Relaxed point defects in SrBe2P2 (I4/mmm)

Each is one defect in a periodic cell, named by the atoms that it adds and removes. Nearby atoms may have rearranged, and its site needn't be the most stable one. Unless it was free, the lattice is the bulk crystal's, which may come from another functional.

One P vacancy (Be24P23Sr12, charge +3), relaxed in r2SCAN+rVV10:
59
Lattice="7.3302 -7.3302 0 9.1628 1.8325 -6.2121 9.1628 1.8325 6.2121" pbc="T T T"
P 14.675 -3.682 -4.343
P 10.984 0.011 -4.346
Be 14.384 -5.501 -3.317
Be 16.496 -3.388 -3.317
Be 9.169 -0.275 -3.314
Be 11.27 1.825 -3.314
Be 11.028 -5.478 -3.116
Be 9.185 -3.633 -3.122
Be 20.157 -3.644 -3.055
Be 7.309 -1.831 -3.056
Be 18.357 -1.841 -3.051
Be 5.506 -0.032 -3.052
Be 16.473 -0.034 -3.115
Be 14.629 1.81 -3.122
Be 12.836 -3.63 -3.036
Be 11.033 -1.827 -3.04
Be 14.626 -1.842 -3.036
Be 12.822 -0.039 -3.041
P 9.186 -5.483 -1.875
P 16.478 1.808 -1.874
P 12.939 -5.499 -1.793
P 16.494 -1.945 -1.792
P 5.497 -1.845 -1.807
P 12.829 -1.834 -1.77
P 20.17 -1.832 -1.807
P 9.169 -1.725 -1.799
P 12.719 1.825 -1.8
Sr 7.327 -3.663 -0.09
Sr 21.987 -3.661 -0.092
Sr 3.659 -0.013 -0.095
Sr 18.333 0.003 -0.094
Sr 10.986 -3.68 0.003
Sr 14.68 0.005 0.003
Sr 14.59 -3.588 0.133
Sr 18.407 -3.594 0.138
Sr 7.266 -0.083 0.138
Sr 11.056 -0.067 0.139
P 9.163 1.832 1.715
P 12.773 -5.517 1.849
P 16.512 -1.778 1.849
P 9.146 -5.523 1.864
P 5.455 -1.878 1.878
P 9.144 -1.892 1.853
P 12.826 -1.83 1.877
P 20.203 -1.79 1.878
P 16.518 1.85 1.864
P 12.887 1.851 1.852
Be 14.654 -5.509 3.051
Be 12.826 -3.672 3.121
Be 16.504 -3.659 3.05
Be 10.989 -1.839 3.121
Be 14.667 -1.831 3.121
Be 9.145 -0.016 3.056
Be 12.835 0.006 3.12
Be 11.011 1.85 3.055
P 14.693 -3.699 4.339
P 10.968 0.028 4.341
Sr 12.836 -1.842 6.171
Sr 9.168 1.826 6.191

One Sr vacancy (Be24P24Sr11, charge -2), relaxed in r2SCAN+rVV10:
59
Lattice="7.3302 -7.3302 0 9.1628 1.8325 -6.2121 9.1628 1.8325 6.2121" pbc="T T T"
P 14.652 -3.655 -4.32
P 11.005 -0.007 -4.321
Be 14.662 -5.5 -3.099
Be 12.829 -3.653 -3.082
Be 16.497 -3.665 -3.099
Be 20.168 -3.644 -3.083
Be 7.31 -1.84 -3.082
Be 11.009 -1.831 -3.083
Be 14.649 -1.833 -3.081
Be 18.349 -1.824 -3.078
Be 5.49 -0.022 -3.077
Be 9.163 -0.001 -3.099
Be 12.828 -0.013 -3.083
Be 10.997 1.834 -3.099
P 9.182 -5.488 -1.899
P 16.485 1.814 -1.901
P 12.808 -5.51 -1.823
P 5.469 -1.869 -1.826
P 9.161 -1.857 -1.824
P 12.833 -1.837 -1.792
P 16.507 -1.811 -1.823
P 20.195 -1.803 -1.826
P 9.166 1.831 -1.822
P 12.854 1.835 -1.825
Sr 7.329 -3.962 -0.009
Sr 10.996 -3.669 -0.004
Sr 14.694 -3.699 -0.002
Sr 22.289 -3.663 -0.009
Sr 18.421 -3.572 -0.003
Sr 7.239 -0.094 -0.004
Sr 3.372 -0.005 0.003
Sr 10.964 0.03 -0.006
Sr 14.665 0.002 -0.004
Sr 18.334 0.295 0.001
P 12.807 -5.503 1.818
P 5.465 -1.866 1.819
P 9.154 -1.856 1.816
P 12.826 -1.829 1.784
P 16.5 -1.809 1.818
P 20.191 -1.798 1.819
P 9.163 1.833 1.815
P 12.852 1.844 1.817
P 9.175 -5.481 1.893
P 16.478 1.821 1.893
Be 14.663 -5.501 3.092
Be 12.832 -3.654 3.076
Be 16.498 -3.665 3.092
Be 20.17 -3.644 3.071
Be 7.311 -1.844 3.07
Be 11.011 -1.835 3.075
Be 14.651 -1.835 3.076
Be 18.35 -1.826 3.076
Be 5.493 -0.024 3.075
Be 9.163 -0.001 3.092
Be 12.831 -0.014 3.075
Be 10.998 1.834 3.092
P 14.656 -3.659 4.312
P 11.009 -0.012 4.312
Sr 12.829 -1.833 6.209

One Be vacancy (Be23P24Sr12, charge -2), loosely relaxed in r2SCAN+rVV10:
59
Lattice="7.3302 -7.3302 0 9.1628 1.8325 -6.2121 9.1628 1.8325 6.2121" pbc="T T T"
Sr 12.828 -1.862 -6.183
Sr 16.504 -5.457 -6.075
P 14.566 -3.666 -4.404
P 10.987 -0.019 -4.36
Be 12.787 -3.676 -3.169
Be 14.715 -5.45 -3.111
Be 10.968 -1.867 -3.112
Be 14.717 -1.889 -3.11
Be 18.281 -1.884 -3.112
Be 9.158 -0.047 -3.053
Be 12.83 -0.004 -3.111
Be 10.946 1.884 -3.111
Be 16.504 0.036 -3.046
P 12.811 -5.508 -1.864
P 12.813 -1.847 -1.86
P 20.187 -1.837 -1.862
P 12.853 1.833 -1.861
P 9.154 -5.527 -1.839
P 9.152 -1.915 -1.826
P 5.494 -1.843 -1.829
P 16.503 -1.752 -1.823
P 9.168 1.732 -1.818
P 16.517 1.905 -1.826
Sr 14.696 -3.666 -0.143
Sr 18.3 -3.657 -0.145
Sr 11.017 -3.702 0.019
Sr 21.98 -3.64 0.021
Sr 3.663 0.023 0.026
Sr 7.353 -0.006 -0.027
Sr 10.981 -0.006 -0.036
Sr 14.682 -0.008 -0.033
Sr 18.303 -0.002 -0.026
Sr 7.332 -3.707 0.138
P 9.253 -5.494 1.811
P 12.905 -5.479 1.817
P 16.518 -5.486 1.825
P 12.831 -1.825 1.823
P 16.467 -1.848 1.83
P 20.084 -1.85 1.816
P 12.824 1.824 1.819
P 5.506 -1.814 1.853
P 9.164 -1.808 1.853
P 16.49 1.809 1.855
Be 11.038 -5.493 3.038
Be 14.705 -5.459 3.101
Be 12.862 -3.658 3.093
Be 16.494 -3.67 3.102
Be 20.13 -3.677 3.091
Be 18.285 -1.879 3.099
Be 11.003 -1.831 3.102
Be 14.658 -1.836 3.104
Be 5.535 0.032 3.101
Be 9.176 0.029 3.111
Be 12.831 -0.002 3.101
Be 16.487 -0.035 3.111
Be 10.999 1.826 3.099
Be 14.655 1.821 3.101
P 14.677 -3.647 4.378
P 11.009 -0.002 4.381

One interstitial P atom (Be24P25Sr12, charge +1), loosely relaxed in r2SCAN+rVV10:
61
Lattice="7.3302 -7.3302 0 9.1628 1.8325 -6.2121 9.1628 1.8325 6.2121" pbc="T T T"
P 14.664 -3.632 -4.388
P 10.988 -0.02 -4.387
P 7.326 0.165 -4.14
Be 11.006 -5.529 -3.082
Be 12.83 -3.705 -3.115
Be 16.507 -3.631 -3.117
Be 7.324 -1.864 -3.069
Be 10.974 -1.868 -3.135
Be 14.656 -1.828 -3.109
Be 18.324 -1.847 -3.106
Be 9.248 0.023 -3.063
Be 12.816 -0.033 -3.116
Be 11.009 1.833 -3.117
Be 14.674 -5.313 -3.037
P 12.779 -1.895 -1.882
P 20.182 -1.908 -1.866
P 9.177 -5.504 -1.832
P 12.833 -5.497 -1.808
P 16.52 -5.465 -1.827
P 5.492 -1.83 -1.832
P 9.16 -1.835 -1.841
P 16.492 -1.822 -1.835
P 12.836 1.795 -1.848
Sr 3.73 -3.659 -0.002
Sr 7.359 -3.668 -0.003
Sr 11.006 -3.685 0
Sr 14.676 -3.719 0.009
Sr 18.303 -3.739 0.005
Sr 21.897 -3.665 0
Sr 14.352 -0.286 -0.014
Sr 18.602 -0.28 -0.005
Sr 0.083 0.015 -0.004
Sr 3.669 -0.005 0.001
Sr 7.31 -0.012 -0.004
Sr 10.923 -0.007 -0.008
P 16.463 1.38 0.004
P 9.172 -5.501 1.83
P 12.82 -5.491 1.802
P 16.517 -5.467 1.82
P 5.498 -1.832 1.831
P 9.161 -1.834 1.837
P 16.483 -1.807 1.841
P 12.823 1.806 1.842
P 12.782 -1.887 1.879
P 20.174 -1.897 1.864
Be 14.668 -5.338 3.029
Be 5.424 0.015 3.047
Be 11.004 -5.534 3.082
Be 12.83 -3.7 3.114
Be 16.508 -3.633 3.117
Be 7.326 -1.877 3.076
Be 10.976 -1.869 3.129
Be 14.648 -1.831 3.114
Be 18.322 -1.845 3.105
Be 9.266 0.02 3.062
Be 12.817 -0.025 3.108
Be 11.011 1.828 3.112
Be 14.57 1.838 3.149
P 7.352 0.131 4.132
P 14.669 -3.653 4.388
P 11.004 -0.026 4.382

One interstitial P atom (Be24P25Sr12, charge +3), loosely relaxed in r2SCAN+rVV10:
61
Lattice="7.3302 -7.3302 0 9.1628 1.8325 -6.2121 9.1628 1.8325 6.2121" pbc="T T T"
P 11.23 0.008 -4.522
P 14.61 -3.578 -4.433
Be 9.543 0.003 -3.46
Be 16.448 -3.589 -3.253
Be 14.55 -5.251 -3.188
Be 11.113 -1.794 -3.206
Be 11.111 1.808 -3.219
Be 10.983 -5.441 -3.123
Be 12.778 -3.613 -3.107
Be 18.319 -1.867 -3.071
Be 20.112 -3.66 -3.044
Be 14.631 -1.848 -3.03
Be 16.491 -0.059 -3.003
Be 12.864 -0.009 -3.006
Be 14.612 1.831 -2.981
P 7.905 0.02 -2.107
P 9.228 -1.768 -1.953
P 9.221 1.8 -1.96
P 12.838 -5.463 -1.855
P 5.522 -1.835 -1.853
P 9.18 -5.41 -1.845
P 12.785 -1.852 -1.788
P 16.485 -1.942 -1.805
P 20.144 -1.829 -1.807
P 12.771 1.825 -1.779
P 16.495 1.816 -1.718
Sr 18.365 -0.042 -0.071
Sr 3.717 0.058 -0.056
Sr 14.627 -3.718 0.043
Sr 18.345 -3.685 0.036
Sr 7.348 -3.624 0.021
Sr 21.949 -3.622 -0.036
Sr 14.603 -0.044 -0.025
Sr 11.016 -3.678 0.096
Sr 10.971 -0.01 0.106
Sr 7.204 -0.009 0.58
P 9.158 -5.499 1.824
P 16.457 -1.881 1.772
P 20.146 -1.797 1.815
P 12.828 1.857 1.84
P 12.785 -5.483 1.95
P 16.487 -5.495 1.891
P 9.154 -1.851 1.907
P 12.815 -1.834 1.855
P 16.595 1.847 1.917
P 5.492 -1.856 1.967
Be 18.292 -1.878 2.974
Be 16.388 -0.207 3.013
Be 16.486 -3.661 3.128
Be 14.63 -1.864 3.095
Be 10.998 -1.83 3.132
Be 12.809 -0.003 3.086
Be 11.001 1.868 3.126
Be 14.65 -5.476 3.196
Be 12.812 -3.641 3.158
Be 9.181 0 3.18
Be 14.488 1.85 3.176
P 14.679 -3.647 4.399
P 11.021 0.032 4.383
Sr 16.539 -5.425 6.141
Sr 12.855 -1.841 6.12

One interstitial P atom (Be24P25Sr12, charge -1), loosely relaxed in r2SCAN+rVV10:
61
Lattice="7.3302 -7.3302 0 9.1628 1.8325 -6.2121 9.1628 1.8325 6.2121" pbc="T T T"
Sr 12.801 -1.839 -6.165
Sr 9.141 1.818 -6.116
P 14.692 -3.74 -4.28
P 10.935 0.017 -4.29
Be 14.367 -5.673 -3.23
Be 16.625 -3.416 -3.23
Be 9.004 -0.296 -3.238
Be 11.249 1.948 -3.237
Be 12.807 -3.691 -3.056
Be 10.976 -1.87 -3.056
Be 14.644 -1.855 -3.056
Be 12.823 -0.024 -3.056
P 9.069 -5.588 -1.858
P 12.638 -5.556 -1.881
P 9.117 -2.021 -1.876
P 16.508 -1.687 -1.88
P 12.973 1.834 -1.875
P 16.541 1.883 -1.858
P 17.209 -4.79 -1.751
P 5.479 -1.857 -1.806
P 12.809 -1.857 -1.798
P 20.141 -1.857 -1.806
P 8.412 1.073 -1.751
Sr 14.779 -3.826 -0.224
Sr 10.844 0.11 -0.209
Sr 3.626 0.01 -0.056
Sr 18.268 -0.006 -0.057
Sr 7.334 -3.708 -0.039
Sr 21.986 -3.721 -0.041
Sr 11.049 -3.607 -0.022
Sr 14.562 -0.09 -0.022
Sr 18.435 -3.55 0.403
Sr 7.167 -0.159 0.411
P 9.282 -5.395 1.722
P 16.347 1.672 1.721
P 12.843 -5.48 1.834
P 16.432 -1.891 1.833
P 9.19 -1.825 1.836
P 9.15 1.802 1.827
P 12.777 1.762 1.835
P 5.432 -1.916 1.869
P 12.809 -1.854 1.862
P 20.199 -1.809 1.868
Be 11.05 -5.471 3.102
Be 14.669 -5.468 3.107
Be 12.813 -3.667 3.133
Be 16.421 -3.716 3.106
Be 20.044 -3.709 3.116
Be 9.198 -3.621 3.098
Be 11.002 -1.851 3.134
Be 14.621 -1.86 3.134
Be 18.298 -1.944 3.113
Be 7.331 -1.762 3.118
Be 16.423 -0.097 3.1
Be 5.566 -0.016 3.114
Be 9.194 0.001 3.106
Be 12.804 -0.049 3.135
Be 10.951 1.759 3.106
Be 14.573 1.755 3.098
P 14.628 -3.675 4.404
P 10.989 -0.036 4.411

One interstitial P atom (Be24P25Sr12, charge +2, atomic moments summing to 0.5 μB), loosely relaxed in r2SCAN+rVV10:
61
Lattice="7.3302 -7.3302 0 9.1628 1.8325 -6.2121 9.1628 1.8325 6.2121" pbc="T T T"
P 14.618 -3.575 -4.429
P 11.102 0.012 -4.402
P 7.43 0.062 -4.193
Be 9.371 -0.592 -3.516
Be 16.498 -3.471 -3.324
Be 11.039 1.922 -3.177
Be 14.555 -5.168 -3.059
Be 12.787 -3.633 -3.092
Be 20.115 -3.649 -3.068
Be 11.121 -1.904 -3.134
Be 14.644 -1.819 -3.047
Be 5.409 -0.02 -3.026
Be 12.824 -0.01 -3.009
Be 16.48 -0.004 -3.043
Be 14.604 1.836 -2.998
P 8.233 0.369 -2.096
P 9.162 -5.525 -1.872
P 16.572 -5.102 -1.859
P 9.242 -2.018 -1.928
P 12.796 -5.465 -1.832
P 12.828 -1.854 -1.784
P 16.505 -1.851 -1.847
P 5.516 -1.839 -1.81
P 20.145 -1.83 -1.824
P 12.763 1.847 -1.79
P 16.482 1.834 -1.741
Sr 18.345 -0.054 -0.152
Sr 11.018 -3.674 0.038
Sr 7.356 -3.634 -0.033
Sr 21.972 -3.634 -0.038
Sr 3.665 0.017 -0.049
Sr 10.932 -0.012 0.01
Sr 14.589 -0.037 -0.029
Sr 14.642 -3.679 0.102
Sr 18.367 -3.644 0.104
Sr 7.134 -0.05 0.483
P 9.196 -5.447 1.757
P 16.462 -1.852 1.793
P 20.18 -1.847 1.798
P 12.85 1.816 1.839
P 12.783 -5.486 1.932
P 5.453 -1.841 1.945
P 9.148 -1.819 1.868
P 12.808 -1.824 1.855
P 9.141 1.813 1.857
Be 18.334 -1.992 2.981
Be 9.174 -3.655 3.096
Be 16.473 -3.687 3.104
Be 20.149 -3.664 3.085
Be 12.813 -3.64 3.147
Be 10.99 -1.83 3.114
Be 14.634 -1.844 3.114
Be 16.457 -0.172 3.126
Be 12.824 -0.015 3.116
Be 10.994 1.798 3.093
Be 14.647 -5.482 3.176
Be 9.167 0.002 3.157
P 14.671 -3.65 4.39
P 11.002 0.004 4.385
Sr 16.505 -5.483 6.195
Sr 12.823 -1.807 6.165

One interstitial Sr atom (Be24P24Sr13, charge +2), loosely relaxed in r2SCAN+rVV10:
61
Lattice="7.3302 -7.3302 0 9.1628 1.8325 -6.2121 9.1628 1.8325 6.2121" pbc="T T T"
Sr 9.157 1.821 -6.177
P 14.648 -3.739 -4.401
P 10.908 -0.004 -4.404
P 7.382 0.058 -4.204
Be 12.803 -3.719 -3.162
Be 16.515 -3.721 -3.15
Be 14.656 -1.976 -3.233
Be 10.944 -1.854 -3.162
Be 12.674 0 -3.244
Be 10.932 1.862 -3.159
Be 10.972 -5.445 -2.999
Be 14.683 -5.448 -2.986
Be 9.223 -3.697 -2.99
Be 9.211 0.019 -2.987
Be 7.482 -1.835 -2.901
Be 5.5 0.142 -2.911
P 12.77 -1.896 -1.943
P 16.553 -1.894 -1.934
P 12.753 1.905 -1.948
P 16.554 1.891 -1.943
P 16.528 -5.467 -1.779
P 20.126 -1.868 -1.781
P 5.506 -1.843 -1.777
P 9.172 -5.508 -1.722
P 12.838 -5.426 -1.745
P 9.249 -1.829 -1.743
Sr 14.649 0.011 -1.318
Sr 7.339 -3.674 0.038
Sr 11.01 -3.656 0.036
Sr 18.334 -3.668 0.037
Sr 21.963 -3.719 0.035
Sr 14.67 -3.618 0.035
Sr 3.655 0.012 0.03
Sr 7.358 0.032 0.034
Sr 11.053 0.018 0.035
Sr 18.284 -0.02 0.035
Sr 21.954 -0.034 0.034
Sr 14.664 -0.013 1.384
P 9.153 -5.488 1.786
P 16.525 -5.46 1.844
P 12.831 -5.412 1.808
P 20.121 -1.866 1.844
P 5.488 -1.825 1.845
P 9.234 -1.821 1.811
P 12.77 -1.885 2.008
P 16.562 -1.903 2.012
P 12.77 1.889 1.998
Be 14.68 -5.447 3.049
Be 7.472 -1.829 2.979
Be 5.495 0.152 2.968
Be 10.964 -5.436 3.053
Be 9.217 -3.688 3.062
Be 9.215 0.025 3.051
Be 12.807 -3.715 3.224
Be 16.523 -3.726 3.223
Be 10.944 -1.855 3.225
Be 10.941 1.855 3.214
Be 14.661 -1.986 3.312
Be 12.685 -0.004 3.302
P 14.656 -3.753 4.469
P 10.922 -0.011 4.468

One interstitial Be atom (Be25P24Sr12, charge +2), loosely relaxed in r2SCAN+rVV10:
61
Lattice="7.3302 -7.3302 0 9.1628 1.8325 -6.2121 9.1628 1.8325 6.2121" pbc="T T T"
Sr 16.483 -5.497 -6.201
Sr 12.808 -1.869 -6.163
P 14.632 -3.713 -4.397
P 10.939 -0.023 -4.403
Be 12.795 -3.684 -3.15
Be 10.977 -1.862 -3.152
Be 14.66 -1.88 -3.158
Be 12.776 -0.005 -3.164
Be 10.957 1.827 -3.154
Be 11.013 -5.501 -3.101
Be 14.611 -5.509 -3.092
Be 9.16 -3.652 -3.097
Be 16.486 -3.704 -3.146
Be 9.152 -0.052 -3.092
Be 7.468 -1.844 -2.937
Be 5.487 0.133 -2.943
P 9.167 -5.504 -1.88
P 12.804 -1.857 -1.9
P 16.523 -1.868 -1.892
P 20.186 -1.811 -1.876
P 9.139 1.799 -1.875
P 12.796 1.861 -1.905
P 16.515 1.855 -1.897
P 12.816 -5.444 -1.787
P 9.227 -1.851 -1.785
P 5.502 -1.836 -1.733
Sr 14.668 -0.008 -0.543
Sr 18.332 -3.667 -0.072
Sr 11.014 -3.669 0.017
Sr 21.985 -3.689 -0.02
Sr 14.655 -3.623 -0.018
Sr 11.019 0.005 -0.014
Sr 18.268 -0.011 -0.024
Sr 7.349 -3.705 0.055
Sr 3.637 0.041 0.051
Sr 7.355 0.034 0.053
P 9.155 -5.492 1.802
P 16.535 -5.45 1.804
P 12.848 -5.445 1.811
P 20.109 -1.876 1.803
P 5.491 -1.828 1.82
P 9.203 -1.807 1.816
P 12.928 -1.727 1.875
P 16.396 -1.734 1.881
P 12.932 1.733 1.868
P 16.382 1.723 1.882
Be 14.684 0.014 2.299
Be 5.5 0.05 3.049
Be 10.998 -5.463 3.059
Be 14.687 -5.479 3.062
Be 9.197 -3.662 3.067
Be 12.873 -3.654 3.117
Be 16.477 -3.661 3.113
Be 7.373 -1.835 3.057
Be 11.004 -1.788 3.117
Be 9.181 0.031 3.064
Be 11.001 1.814 3.109
Be 14.662 -1.96 3.262
Be 12.705 0.003 3.256
P 14.674 -3.723 4.421
P 10.948 0.011 4.421

P in place of one Sr atom (Be24P25Sr11, charge -1), loosely relaxed in r2SCAN+rVV10:
60
Lattice="7.3302 -7.3302 0 9.1628 1.8325 -6.2121 9.1628 1.8325 6.2121" pbc="T T T"
P 14.602 -3.654 -4.317
P 11.012 -0.058 -4.302
Be 11.076 -5.577 -3.077
Be 14.653 -5.505 -3.113
Be 16.433 -3.67 -3.091
Be 9.087 -3.594 -3.064
Be 14.609 -1.849 -3.068
Be 12.816 -0.055 -3.063
Be 9.153 -0.002 -3.109
Be 10.993 1.769 -3.079
Be 12.81 -3.668 -3.046
Be 10.995 -1.85 -3.036
P 20.115 -1.878 -1.946
P 16.47 1.799 -1.914
P 9.132 -5.543 -1.838
P 12.828 -5.538 -1.801
P 16.494 -5.494 -1.836
P 5.442 -1.889 -1.847
P 12.819 -1.855 -1.761
P 9.124 -1.833 -1.794
P 16.492 -1.826 -1.842
P 12.839 1.824 -1.842
P 8.249 -6.413 -0.009
Sr 7.156 -3.72 -0.014
Sr 10.982 -3.68 -0.007
Sr 14.684 -3.713 -0.005
Sr 22.328 -3.705 -0.016
Sr 18.437 -3.566 -0.008
Sr 3.62 -0.181 0.001
Sr 21.89 -0.101 -0.008
Sr 7.293 -0.033 -0.007
Sr 10.959 0.027 -0.01
Sr 14.664 0.009 -0.007
Sr 18.285 0.34 0.002
P 12.809 -1.844 1.744
P 9.122 -5.531 1.821
P 12.829 -5.538 1.779
P 5.443 -1.891 1.829
P 9.124 -1.834 1.783
P 16.487 -1.824 1.826
P 9.169 1.83 1.819
P 12.837 1.83 1.826
P 20.113 -1.876 1.93
P 16.464 1.807 1.897
Be 11.069 -5.575 3.049
Be 12.811 -3.667 3.021
Be 10.994 -1.852 3.028
Be 14.607 -1.847 3.046
Be 14.661 -5.51 3.093
Be 16.431 -3.671 3.063
Be 9.085 -3.586 3.059
Be 7.291 -1.853 3.06
Be 12.814 -0.053 3.05
Be 5.487 -0.047 3.065
Be 9.158 -0.011 3.097
Be 16.448 -0.013 3.131
Be 10.993 1.769 3.073
Be 14.643 1.791 3.134
P 14.603 -3.65 4.285
P 11.009 -0.06 4.301

P in place of one Sr atom (Be24P25Sr11, charge -3), loosely relaxed in r2SCAN+rVV10:
60
Lattice="7.3302 -7.3302 0 9.1628 1.8325 -6.2121 9.1628 1.8325 6.2121" pbc="T T T"
P 14.634 -3.692 -4.345
P 10.97 -0.035 -4.346
Be 14.632 -5.519 -3.099
Be 11.026 -5.45 -3.094
Be 12.833 -3.651 -3.063
Be 16.483 -3.747 -3.122
Be 9.215 -3.634 -3.086
Be 20.158 -3.647 -3.06
Be 14.622 -1.891 -3.084
Be 11.008 -1.829 -3.061
Be 18.341 -1.837 -3.053
Be 16.399 -0.181 -3.135
Be 9.145 -0.022 -3.102
Be 12.771 -0.039 -3.088
Be 14.474 1.735 -3.131
Be 10.899 1.816 -3.131
Be 7.352 -1.796 -3.04
Be 5.534 0.028 -3.037
P 9.19 -5.473 -1.865
P 12.683 1.824 -1.858
P 12.803 -5.479 -1.771
P 16.49 -1.97 -1.841
P 9.183 -1.85 -1.767
P 5.532 -1.793 -1.8
P 12.834 -1.831 -1.78
P 20.192 -1.798 -1.804
P 9.11 1.789 -1.84
P 15.968 1.31 -1.69
Sr 22.293 -3.689 -0.093
Sr 18.277 0.307 -0.102
Sr 7.327 -3.946 0.023
Sr 14.708 -3.718 -0.018
Sr 18.452 -3.534 -0.006
Sr 3.389 0.016 0.029
Sr 21.974 -0.024 -0.004
Sr 10.95 0.059 -0.037
Sr 10.997 -3.649 0.059
Sr 7.265 -0.058 0.092
Sr 14.558 -0.094 0.257
P 16.624 -5.376 1.751
P 5.416 -1.924 1.799
P 12.807 -1.858 1.796
P 16.549 -1.751 1.828
P 12.914 1.887 1.822
P 9.193 -5.462 1.87
P 20.192 -1.794 1.858
P 16.481 1.815 1.913
P 12.916 -5.535 1.959
P 9.125 -1.747 1.957
Be 14.883 -5.248 3.117
Be 12.844 -3.628 3.122
Be 16.545 -3.553 3.085
Be 11.045 -1.816 3.122
Be 14.68 -1.691 3.065
Be 12.963 0.009 3.061
Be 9.415 0.215 3.111
Be 11.114 1.883 3.085
P 14.677 -3.424 4.279
P 11.236 0.012 4.286
P 8.29 0.951 4.781

P in place of one Sr atom (Be24P25Sr11, charge -2, atomic moments summing to 0.5 μB), loosely relaxed in r2SCAN+rVV10:
60
Lattice="7.3302 -7.3302 0 9.1628 1.8325 -6.2121 9.1628 1.8325 6.2121" pbc="T T T"
P 14.641 -3.671 -4.332
P 10.986 -0.023 -4.328
Be 16.398 -0.113 -3.152
Be 14.541 1.741 -3.152
Be 11.018 -5.456 -3.101
Be 14.648 -5.506 -3.093
Be 16.498 -3.709 -3.12
Be 9.205 -3.641 -3.094
Be 12.831 -3.649 -3.062
Be 20.186 -3.643 -3.057
Be 14.625 -1.864 -3.081
Be 11.008 -1.828 -3.06
Be 9.155 -0.011 -3.092
Be 12.796 -0.033 -3.079
Be 10.944 1.834 -3.127
Be 7.33 -1.811 -3.04
Be 18.347 -1.808 -3.048
Be 5.515 0.006 -3.041
P 9.188 -5.478 -1.869
P 12.804 -5.495 -1.782
P 9.17 -1.855 -1.776
P 16.491 -1.899 -1.838
P 5.487 -1.841 -1.804
P 12.834 -1.833 -1.778
P 20.195 -1.798 -1.798
P 9.143 1.816 -1.841
P 12.761 1.827 -1.845
P 16.034 1.382 -1.624
Sr 10.964 0.043 -0.055
Sr 7.333 -3.962 0.018
Sr 14.698 -3.695 -0.045
Sr 22.249 -3.7 0.025
Sr 11.017 -3.647 0.04
Sr 18.426 -3.556 -0.037
Sr 7.261 -0.065 0.031
Sr 3.373 0.011 0.024
Sr 21.976 -0.019 0.004
Sr 18.294 0.248 0.014
Sr 14.571 -0.099 0.244
P 16.628 -5.364 1.715
P 5.427 -1.902 1.798
P 12.795 -1.866 1.816
P 16.527 -1.767 1.836
P 12.891 1.869 1.829
P 12.92 -5.539 1.923
P 9.208 -5.446 1.883
P 20.186 -1.797 1.85
P 9.114 -1.737 1.927
P 16.479 1.817 1.929
Be 14.889 -5.3 3.034
Be 9.362 0.226 3.03
Be 12.839 -3.657 3.124
Be 16.546 -3.572 3.081
Be 11.013 -1.823 3.126
Be 14.66 -1.75 3.064
Be 12.906 -0.007 3.064
Be 11.091 1.886 3.079
P 14.679 -3.533 4.296
P 11.13 0.014 4.302
P 8.348 1.016 4.817

P in place of one Be atom (Be23P25Sr12, charge +3), loosely relaxed in r2SCAN+rVV10:
60
Lattice="7.3302 -7.3302 0 9.1628 1.8325 -6.2121 9.1628 1.8325 6.2121" pbc="T T T"
P 14.713 -3.655 -4.352
P 11.026 0.016 -4.411
Be 9.173 0.017 -3.231
Be 14.556 -5.602 -3.107
Be 11.028 -5.489 -3.089
P 16.496 -3.661 -3.107
Be 9.215 -3.613 -3.108
Be 7.339 -1.801 -3.124
Be 11.033 -1.796 -3.106
Be 14.553 -1.722 -3.113
Be 5.497 -0.003 -3.105
Be 12.829 0 -3.106
Be 11.107 1.724 -3.101
Be 14.627 1.799 -3.107
Be 12.846 -3.656 -2.982
Be 20.145 -3.675 -2.976
P 16.502 -5.443 -1.866
P 16.489 -1.875 -1.864
P 5.514 -1.831 -1.86
P 9.183 -1.725 -1.867
P 16.482 1.719 -1.866
P 9.18 -5.467 -1.838
P 12.856 -5.512 -1.798
P 12.846 -1.803 -1.802
P 20.14 -1.821 -1.797
P 12.823 1.799 -1.799
Sr 7.336 -3.608 -0.165
Sr 21.971 -3.705 -0.065
Sr 10.999 -3.634 -0.074
Sr 3.667 -0.011 -0.092
Sr 7.289 -0.016 0.056
Sr 11.018 -0.004 0.085
Sr 14.642 0.014 0.087
Sr 18.375 0.005 0.067
Sr 14.629 -3.682 0.158
Sr 18.359 -3.66 0.159
P 5.464 -1.839 1.797
P 9.178 -1.85 1.796
P 16.523 -1.815 1.834
P 9.131 1.822 1.847
P 16.479 1.86 1.795
P 9.116 -5.501 1.868
P 12.716 -5.508 1.863
P 12.82 -1.838 1.856
P 20.267 -1.814 1.864
P 12.833 1.849 1.86
Be 7.322 -1.846 2.973
Be 14.612 -5.547 3.105
Be 12.797 -3.67 3.119
Be 16.498 -3.66 3.105
Be 9.271 -3.556 3.107
Be 11 -1.828 3.108
Be 14.667 -1.833 3.1
Be 9.159 -0.03 3.092
Be 12.831 0.003 3.107
Be 10.997 1.839 3.11
P 14.65 -3.699 4.365
P 10.99 -0.006 4.355
Sr 9.173 1.783 6.046
Sr 12.809 -1.807 6.121
